Relaxed point defects in Ga2Ti5N3 (R-3m)

Each is one defect in a periodic cell, named by the atoms that it adds and removes. Nearby atoms may have rearranged, and its site needn't be the most stable one. Unless it was free, the lattice is the bulk crystal's, which may come from another functional.

One interstitial B atom (BGa18N27Ti45), relaxed in r2SCAN with the lattice free:
91
Lattice="8.9966 0 0 -22.4916 -7.7982 0.0028 22.4916 -0.861 -15.6578" pbc="T T T"
Ti 10.499 -6.062 -15.624
Ti 13.498 -6.062 -15.624
Ti 20.995 -3.462 -15.62
N 3.002 -6.937 -14.412
N 6.002 -6.93 -14.418
N 8.998 -6.93 -14.418
N 13.505 -4.326 -14.416
N 16.497 -4.325 -14.424
N 19.488 -4.326 -14.416
N 20.995 -1.726 -14.422
N 23.999 -1.732 -14.429
N 26.987 -1.732 -14.429
Ti 1.498 -7.797 -13.29
Ti 4.505 -7.797 -13.29
Ti 7.5 -7.799 -13.287
Ti 8.999 -5.197 -13.286
Ti 11.998 -5.193 -13.283
Ti 14.998 -5.197 -13.286
Ti 16.497 -2.597 -13.3
Ti 19.499 -2.594 -13.29
Ti 22.491 -2.594 -13.29
Ga 1.504 -6.075 -11.132
Ga 4.499 -6.075 -11.132
Ga 7.5 -6.076 -11.133
Ga 9.006 -3.458 -11.136
Ga 11.998 -3.451 -11.127
Ga 14.991 -3.458 -11.136
Ga 16.497 -0.862 -11.136
Ga 19.5 -0.873 -11.126
Ga 22.49 -0.873 -11.126
Ti -7.497 -7.8 -8.961
Ti -4.493 -7.8 -8.961
Ti 0.008 -5.199 -8.991
Ti 3.002 -5.194 -8.965
Ti 5.995 -5.199 -8.991
Ti 7.5 -2.591 -8.99
Ti 10.507 -2.593 -8.951
Ti 13.49 -2.593 -8.951
Ti -1.497 -7.807 -8.95
N 7.5 -4.333 -7.869
N -5.995 -6.931 -7.815
N -2.997 -6.943 -7.815
N 0.003 -6.943 -7.815
N 1.514 -4.326 -7.816
N 4.49 -4.326 -7.816
N 9.01 -1.726 -7.814
N 11.998 -1.733 -7.8
N 14.986 -1.726 -7.814
Ti -4.492 -6.063 -6.675
Ti 1.499 -6.063 -6.675
Ti -1.497 -6.042 -6.711
Ti 6.02 -3.477 -6.713
Ti 8.98 -3.477 -6.713
Ti 16.497 -0.87 -6.675
Ti 3.002 -3.428 -6.566
Ti 10.534 -0.887 -6.567
Ti 13.463 -0.887 -6.567
Ga -13.577 -7.746 -4.511
Ga -7.41 -7.746 -4.511
Ga -10.493 -7.457 -4.524
Ga -5.995 -5.298 -4.512
Ga -3.006 -5.203 -4.511
Ga 0.013 -5.203 -4.511
Ga 1.205 -2.768 -4.525
Ga 4.799 -2.768 -4.525
Ga 7.5 -2.583 -4.512
B 3.002 -1.733 -4.485
Ti 3.002 -3.413 -2.493
Ti 1.552 -0.895 -2.495
Ti 4.452 -0.895 -2.495
Ti -13.486 -6.062 -2.36
Ti -7.501 -6.062 -2.36
Ti 7.5 -0.875 -2.361
Ti -10.493 -6.059 -2.327
Ti -2.988 -3.47 -2.327
Ti -0.005 -3.47 -2.327
N -17.989 -6.946 -1.243
N -14.992 -6.933 -1.238
N -11.994 -6.946 -1.243
N -10.493 -4.333 -1.209
N -7.482 -4.328 -1.243
N -4.507 -4.328 -1.243
N 0.015 -1.727 -1.245
N 3.002 -1.734 -1.246
N 5.988 -1.727 -1.245
Ti -5.995 -5.191 -0.011
Ti -4.5 -2.599 -0.019
Ti 1.507 -2.599 -0.019
Ti 0.011 -0.006 -0.017
Ti 3.002 -0.006 -0.027
Ti 5.993 -0.006 -0.017

One interstitial C atom (CGa18N27Ti45), relaxed in r2SCAN with the lattice free:
91
Lattice="9.0166 0 0 -22.5416 -7.8138 0.0035 22.5416 -0.8612 -15.6826" pbc="T T T"
Ti 10.522 -6.059 -15.658
Ti 18.045 -3.474 -15.66
Ti 21.032 -3.474 -15.66
N 24.047 -1.733 -14.455
N 6.013 -6.938 -14.44
N 9.019 -6.944 -14.438
N 12.025 -6.944 -14.438
N 10.522 -4.337 -14.43
N 13.531 -4.337 -14.442
N 16.529 -4.337 -14.442
N 21.043 -1.728 -14.444
N 27.05 -1.728 -14.444
Ti 1.505 -7.813 -13.33
Ti 4.513 -7.81 -13.32
Ti 7.513 -7.81 -13.32
Ti 9.016 -5.205 -13.313
Ti 12.027 -5.205 -13.313
Ti 15.03 -5.206 -13.317
Ti 16.532 -2.598 -13.334
Ti 19.538 -2.598 -13.321
Ti 22.545 -2.598 -13.334
Ga 1.505 -6.087 -11.177
Ga 4.521 -6.089 -11.162
Ga 7.506 -6.089 -11.162
Ga 9.017 -3.456 -11.166
Ga 12.026 -3.456 -11.166
Ga 15.03 -3.472 -11.182
Ga 16.547 -0.866 -11.169
Ga 19.538 -0.864 -11.159
Ga 22.53 -0.866 -11.169
Ti -7.512 -7.807 -9.014
Ti -4.494 -7.82 -8.977
Ti -1.512 -7.82 -8.977
Ti 0.007 -5.209 -9.022
Ti 3.003 -5.209 -9.022
Ti 6.013 -5.2 -9.013
Ti 7.51 -2.606 -9.012
Ti 10.522 -2.59 -8.983
Ti 13.533 -2.606 -9.012
N -6.011 -6.941 -7.861
N 0.005 -6.941 -7.861
N 1.505 -4.343 -7.863
N 4.513 -4.338 -7.873
N 7.514 -4.338 -7.873
N 15.03 -1.736 -7.873
N -3.003 -6.942 -7.833
N 9.019 -1.735 -7.834
N 12.024 -1.735 -7.834
Ti -4.513 -6.056 -6.72
Ti -1.493 -6.056 -6.72
Ti 1.505 -6.074 -6.703
Ti 3.019 -3.488 -6.723
Ti 6.013 -3.47 -6.703
Ti 9.008 -3.488 -6.723
Ti 13.548 -0.867 -6.722
Ti 16.512 -0.867 -6.722
Ti 10.522 -0.865 -6.553
Ga -7.512 -7.828 -4.522
Ga -13.756 -7.675 -4.534
Ga -10.284 -7.675 -4.534
Ga -5.999 -5.199 -4.523
Ga -3.003 -5.184 -4.525
Ga -0.008 -5.199 -4.523
Ga 1.505 -2.874 -4.538
Ga 4.525 -2.612 -4.526
Ga 7.502 -2.612 -4.526
C 10.522 -0.868 -4.545
Ti 10.522 -0.873 -2.543
Ti -7.512 -6.077 -2.368
Ti -3.003 -3.473 -2.357
Ti -13.525 -6.07 -2.342
Ti -10.515 -6.07 -2.342
Ti -6.006 -3.481 -2.347
Ti -0.001 -3.481 -2.347
Ti 4.516 -0.87 -2.346
Ti 7.511 -0.87 -2.346
N -12.02 -6.942 -1.257
N -0.004 -1.742 -1.258
N 3.014 -1.742 -1.258
N -18.028 -6.945 -1.233
N -15.028 -6.945 -1.233
N -10.522 -4.339 -1.229
N -7.512 -4.345 -1.231
N -4.501 -4.339 -1.229
N -3.003 -1.743 -1.232
Ti -15.029 -5.212 0.002
Ti -9.011 -5.212 0.002
Ti 1.505 -2.597 -0.025
Ti 2.999 -0.006 -0.025
Ti 6.013 0 -0.003
Ti 9.028 -0.006 -0.025

One interstitial Cl atom (ClGa18N27Ti45), relaxed in r2SCAN with the lattice free:
91
Lattice="9.0451 0 0 -22.6128 -7.8416 0.0027 22.6128 -0.866 -15.741" pbc="T T T"
N 6.03 -6.971 -14.531
N 9.046 -6.957 -14.524
N 12.063 -6.971 -14.531
N 13.569 -4.355 -14.523
N 16.595 -4.363 -14.525
N 19.588 -4.363 -14.525
N 21.108 -1.743 -14.526
N 24.12 -1.743 -14.526
N 27.137 -1.74 -14.533
Ti 22.614 -2.613 -13.474
Ti 1.518 -7.832 -13.42
Ti 4.524 -7.843 -13.392
Ti 7.529 -7.832 -13.42
Ti 12.056 -5.243 -13.42
Ti 15.082 -5.243 -13.42
Ti 16.598 -2.614 -13.42
Ti 19.585 -2.614 -13.42
Ti 9.046 -5.231 -13.31
Ga 0.001 -8.068 -11.196
Ga 1.662 -6.19 -11.202
Ga 7.385 -6.19 -11.202
Ga 4.524 -6.107 -11.207
Ga 11.506 -3.811 -11.195
Ga 15.632 -3.811 -11.195
Ga 9.046 -3.314 -11.204
Cl 13.569 -2.61 -11.21
Ga 16.587 -0.871 -11.209
Ga 19.596 -0.871 -11.209
Ti 0.001 -5.228 -9.072
Ti -7.525 -7.835 -8.974
Ti -4.521 -7.842 -9.01
Ti -1.517 -7.835 -8.974
Ti 3.014 -5.246 -8.975
Ti 6.034 -5.246 -8.975
Ti 7.553 -2.611 -8.976
Ti 10.539 -2.611 -8.976
Ti 13.569 -2.619 -8.956
N -6.025 -6.975 -7.829
N -3.018 -6.975 -7.829
N 0.001 -6.962 -7.842
N 1.5 -4.364 -7.841
N 4.524 -4.359 -7.831
N 7.548 -4.364 -7.841
N 9.046 -1.741 -7.829
N 12.062 -1.745 -7.834
N 15.076 -1.745 -7.834
Ti -4.521 -6.106 -6.685
Ti -1.497 -6.097 -6.69
Ti 1.499 -6.097 -6.69
Ti 3.011 -3.49 -6.691
Ti 6.037 -3.49 -6.691
Ti 9.046 -3.501 -6.69
Ti 10.552 -0.871 -6.687
Ti 13.569 -0.87 -6.693
Ti 16.586 -0.871 -6.687
Ga -13.566 -7.845 -4.524
Ga -10.545 -7.838 -4.529
Ga -7.543 -7.838 -4.529
Ga -6.032 -5.227 -4.533
Ga -3.011 -5.227 -4.533
Ga 0.001 -5.23 -4.528
Ga 1.509 -2.62 -4.531
Ga 4.524 -2.61 -4.53
Ga 7.539 -2.62 -4.531
Ti -13.566 -6.098 -2.38
Ti -10.553 -6.099 -2.377
Ti -7.535 -6.099 -2.377
Ti -6.028 -3.488 -2.379
Ti -3.014 -3.488 -2.379
Ti 0.001 -3.488 -2.378
Ti 1.51 -0.875 -2.376
Ti 4.524 -0.871 -2.376
Ti 7.538 -0.875 -2.376
N -15.071 -6.971 -1.266
N -12.062 -6.971 -1.266
N -9.044 -6.972 -1.269
N -7.533 -4.359 -1.265
N -4.521 -4.36 -1.262
N -1.509 -4.359 -1.265
N -3.017 -1.751 -1.267
N 3.02 -1.751 -1.267
N 0.001 -1.744 -1.27
Ti -13.566 -7.838 -0.033
Ti -12.068 -5.226 -0.017
Ti -9.044 -5.233 -0.025
Ti -6.02 -5.226 -0.017
Ti -4.521 -2.629 -0.019
Ti -1.512 -2.622 -0.039
Ti 1.515 -2.622 -0.039
Ti 3.016 -0.004 -0.024
Ti 6.032 -0.004 -0.024

One interstitial O atom (Ga18N27OTi45, net moment 1.5 μB), relaxed in r2SCAN with the lattice free:
91
Lattice="8.994 0 0 -22.4851 -7.7933 0.0011 22.4851 -0.8636 -15.8141" pbc="T T T"
Ti 14.992 -3.462 -15.81
N 5.998 -6.923 -14.58
N 9.015 -6.916 -14.593
N 11.975 -6.916 -14.593
N 10.495 -4.352 -14.593
N 13.498 -4.327 -14.568
N 16.486 -4.327 -14.568
N 20.991 -1.734 -14.583
N 23.986 -1.737 -14.567
N 26.981 -1.734 -14.583
Ti 4.457 -7.771 -13.484
Ti 7.538 -7.771 -13.484
Ti 19.489 -2.644 -13.486
Ti 1.501 -7.797 -13.432
Ti 8.994 -5.194 -13.433
Ti 11.996 -5.194 -13.433
Ti 14.992 -5.2 -13.42
Ti 16.494 -2.596 -13.419
Ti 22.483 -2.596 -13.419
Ga 19.489 -0.867 -11.685
Ga 1.501 -6.063 -11.249
Ga 4.467 -6.049 -11.249
Ga 7.529 -6.049 -11.249
Ga 8.998 -3.499 -11.249
Ga 11.992 -3.499 -11.249
Ga 14.992 -3.466 -11.239
Ga 16.462 -0.846 -11.249
Ga 22.515 -0.846 -11.249
O 19.489 -0.865 -9.897
Ti -7.493 -7.786 -9.024
Ti -4.51 -7.784 -8.983
Ti -1.483 -7.784 -8.983
Ti 0.007 -5.199 -9.026
Ti 2.994 -5.199 -9.026
Ti 5.998 -5.187 -9.028
Ti 7.491 -2.602 -9.029
Ti 10.495 -2.614 -8.986
Ti 13.499 -2.602 -9.029
N 4.5 -4.33 -7.87
N 7.496 -4.33 -7.87
N 14.992 -1.732 -7.871
N -6.014 -6.916 -7.845
N -2.996 -6.916 -7.839
N 0.022 -6.916 -7.845
N 1.501 -4.352 -7.846
N 8.986 -1.739 -7.841
N 12.003 -1.739 -7.841
Ti -4.501 -6.056 -6.703
Ti -1.491 -6.056 -6.703
Ti 1.501 -6.061 -6.706
Ti 3.003 -3.472 -6.705
Ti 5.998 -3.463 -6.722
Ti 8.992 -3.472 -6.705
Ti 10.495 -0.867 -6.685
Ti 13.502 -0.866 -6.704
Ti 16.482 -0.866 -6.704
Ga -13.499 -7.79 -4.536
Ga -10.482 -7.79 -4.536
Ga -7.493 -7.801 -4.535
Ga -5.99 -5.19 -4.535
Ga -2.996 -5.189 -4.54
Ga -0.002 -5.19 -4.535
Ga 1.501 -2.604 -4.537
Ga 4.502 -2.598 -4.538
Ga 7.494 -2.598 -4.538
Ti -13.49 -6.061 -2.384
Ti -10.49 -6.061 -2.384
Ti -7.493 -6.063 -2.386
Ti -5.995 -3.464 -2.382
Ti -2.996 -3.463 -2.386
Ti 0.003 -3.464 -2.382
Ti 1.501 -0.866 -2.386
Ti 4.5 -0.866 -2.385
Ti 7.495 -0.866 -2.385
N -17.988 -6.927 -1.25
N -14.986 -6.927 -1.25
N -11.99 -6.929 -1.254
N -10.49 -4.329 -1.251
N -4.497 -4.329 -1.251
N 0.004 -1.733 -1.251
N 2.997 -1.733 -1.251
N -7.493 -4.328 -1.249
N -2.996 -1.735 -1.249
Ti -11.99 -5.198 -0.005
Ti -8.99 -5.191 -0.014
Ti -5.997 -5.191 -0.014
Ti -4.501 -2.6 -0.012
Ti -1.491 -2.6 -0.012
Ti 0.006 -0.007 -0.014
Ti 2.996 -0.007 -0.014
Ti 5.998 -0.001 -0.02

One interstitial F atom (FGa18N27Ti45, net moment 1.8 μB), relaxed in r2SCAN with the lattice free:
91
Lattice="9.0143 0 0 -22.5357 -7.8121 0.0027 22.5357 -0.8627 -15.6943" pbc="T T T"
N 6.03 -6.958 -14.461
N 9.004 -6.958 -14.461
N 12.024 -6.945 -14.477
N 13.523 -4.348 -14.479
N 16.531 -4.338 -14.477
N 19.54 -4.348 -14.479
N 21.039 -1.723 -14.462
N 24.048 -1.744 -14.477
N 27.043 -1.744 -14.477
Ti 1.515 -7.814 -13.359
Ti 4.505 -7.814 -13.359
Ti 9.025 -5.205 -13.36
Ti 15.024 -5.205 -13.36
Ti 19.534 -2.616 -13.361
Ti 22.543 -2.616 -13.361
Ti 7.517 -7.811 -13.296
Ti 12.024 -5.211 -13.323
Ti 16.531 -2.606 -13.304
F -1.497 -7.821 -11.167
Ga 1.471 -6.103 -11.179
Ga 4.549 -6.103 -11.179
Ga 7.517 -5.644 -11.18
Ga 9.085 -3.519 -11.177
Ga 14.963 -3.519 -11.177
Ga 12.024 -3.441 -11.18
Ga 19.15 -1.099 -11.179
Ga 22.927 -1.099 -11.179
Ga 16.531 -0.798 -11.179
Ti -7.502 -7.819 -8.985
Ti -4.507 -7.819 -8.985
Ti -1.497 -7.821 -9.05
Ti 0.008 -5.213 -8.986
Ti 3.01 -5.215 -9.024
Ti 6.012 -5.213 -8.986
Ti 7.517 -2.61 -9.041
Ti 10.52 -2.616 -8.987
Ti 13.528 -2.616 -8.987
N -2.989 -6.958 -7.856
N -0.005 -6.958 -7.856
N 12.024 -1.732 -7.856
N -6.004 -6.947 -7.841
N 1.512 -4.35 -7.843
N 4.508 -4.35 -7.843
N 7.517 -4.342 -7.846
N 9.015 -1.746 -7.845
N 15.034 -1.746 -7.845
Ti -4.5 -6.083 -6.7
Ti -1.497 -6.09 -6.704
Ti 1.506 -6.083 -6.7
Ti 3.01 -3.48 -6.7
Ti 6.021 -3.477 -6.694
Ti 9.013 -3.477 -6.694
Ti 10.527 -0.872 -6.706
Ti 13.521 -0.872 -6.706
Ti 16.531 -0.884 -6.695
Ga -13.513 -7.822 -4.534
Ga -10.511 -7.813 -4.534
Ga -7.51 -7.822 -4.534
Ga -6.004 -5.218 -4.537
Ga -2.993 -5.215 -4.537
Ga -0.001 -5.215 -4.537
Ga 1.505 -2.61 -4.539
Ga 4.515 -2.61 -4.539
Ga 7.517 -2.614 -4.532
Ti -13.515 -6.089 -2.38
Ti -10.511 -6.088 -2.382
Ti -7.508 -6.089 -2.38
Ti -6.004 -3.482 -2.386
Ti -3 -3.484 -2.385
Ti 0.006 -3.484 -2.385
Ti 1.508 -0.879 -2.383
Ti 4.512 -0.879 -2.383
Ti 7.517 -0.881 -2.383
N -18.023 -6.955 -1.257
N -15.019 -6.953 -1.259
N -12.015 -6.955 -1.257
N -7.505 -4.351 -1.259
N -4.504 -4.351 -1.259
N -10.511 -4.35 -1.262
N -2.999 -1.745 -1.26
N 0.005 -1.745 -1.26
N 3.01 -1.746 -1.261
Ti -15.019 -5.223 -0.015
Ti -12.013 -5.217 -0.011
Ti -9.01 -5.217 -0.011
Ti -4.507 -2.612 -0.025
Ti -1.497 -2.617 -0.011
Ti 1.513 -2.612 -0.025
Ti 3.01 -0.016 -0.027
Ti 6.019 -0.008 -0.017
Ti 9.015 -0.008 -0.017

One interstitial Zn atom (Ga18N27Ti45Zn, net moment 1.9 μB), relaxed in r2SCAN with the lattice free:
91
Lattice="9.0167 0 0.0001 22.5417 -7.8125 0.0028 22.5414 -0.8631 -15.746" pbc="T T T"
Ti 45.1 -8.67 -15.74
Ti 37.573 -6.071 -15.71
Ti 40.592 -6.074 -15.711
Ti 43.587 -6.066 -15.738
Ti 30.07 -3.458 -15.708
Ti 33.08 -3.462 -15.735
Ti 36.072 -3.46 -15.735
Ti 25.558 -0.868 -15.739
Ti 28.564 -0.867 -15.743
N 39.082 -6.943 -14.482
N 42.091 -6.941 -14.489
N 45.09 -6.937 -14.489
N 31.575 -4.332 -14.482
N 34.576 -4.332 -14.492
N 37.577 -4.33 -14.482
N 24.057 -1.729 -14.494
N 27.06 -1.729 -14.494
N 30.069 -1.724 -14.493
Ti 40.588 -7.805 -13.364
Ti 43.593 -7.806 -13.365
Ti 46.595 -7.804 -13.363
Ti 33.073 -5.199 -13.362
Ti 36.077 -5.2 -13.362
Ti 39.083 -5.199 -13.359
Ti 25.56 -2.594 -13.365
Ti 28.565 -2.594 -13.364
Ti 31.569 -2.594 -13.366
Ga 34.575 -6.081 -11.211
Ga 37.587 -6.081 -11.208
Ga 40.576 -6.078 -11.208
Ga 27.072 -3.464 -11.214
Ga 30.072 -3.461 -11.206
Ga 33.071 -3.463 -11.213
Ga 19.548 -0.868 -11.206
Ga 22.55 -0.861 -11.206
Ga 25.559 -0.849 -11.21
Ti 27.072 -5.211 -9.066
Ti 33.06 -5.205 -9.066
Ti 25.564 -2.584 -9.068
Ti 34.575 -7.812 -9.038
Ti 37.586 -7.806 -9.037
Ti 40.587 -7.803 -9.037
Ti 30.066 -5.204 -9.04
Ti 19.555 -2.595 -9.041
Ti 22.55 -2.591 -9.04
N 25.56 -4.334 -7.954
N 36.083 -6.952 -7.901
N 30.068 -6.939 -7.876
N 33.074 -6.935 -7.889
N 28.562 -4.335 -7.891
N 31.558 -4.331 -7.903
N 18.056 -1.72 -7.903
N 21.052 -1.73 -7.898
N 24.06 -1.732 -7.89
Ti 34.592 -6.038 -6.787
Ti 24.078 -3.497 -6.789
Ti 27.027 -3.471 -6.789
Ti 28.55 -6.075 -6.724
Ti 31.575 -6.056 -6.724
Ti 21.046 -3.463 -6.704
Ti 13.536 -0.869 -6.703
Ti 16.555 -0.875 -6.725
Ti 19.556 -0.861 -6.704
Zn 12.031 -1.733 -4.551
Ga 28.685 -7.839 -4.542
Ga 31.543 -7.684 -4.541
Ga 35.028 -7.304 -4.544
Ga 24.162 -5.399 -4.539
Ga 29.978 -5.286 -4.542
Ga 27.178 -5.014 -4.541
Ga 22.765 -3.24 -4.545
Ga 16.317 -2.591 -4.541
Ga 18.88 -2.458 -4.546
Ti 22.555 -6.061 -2.37
Ti 28.55 -6.081 -2.373
Ti 21.045 -3.461 -2.398
Ti 7.537 -0.876 -2.374
Ti 10.543 -0.868 -2.398
Ti 13.532 -0.877 -2.402
Ti 25.57 -6.053 -2.302
Ti 15.055 -3.492 -2.302
Ti 18.019 -3.473 -2.304
N 27.066 -6.958 -1.219
N 24.057 -6.941 -1.231
N 30.067 -6.942 -1.237
N 16.542 -4.337 -1.186
N 19.547 -4.336 -1.232
N 22.538 -4.332 -1.22
N 9.041 -1.722 -1.221
N 12.034 -1.734 -1.221
N 15.04 -1.735 -1.233
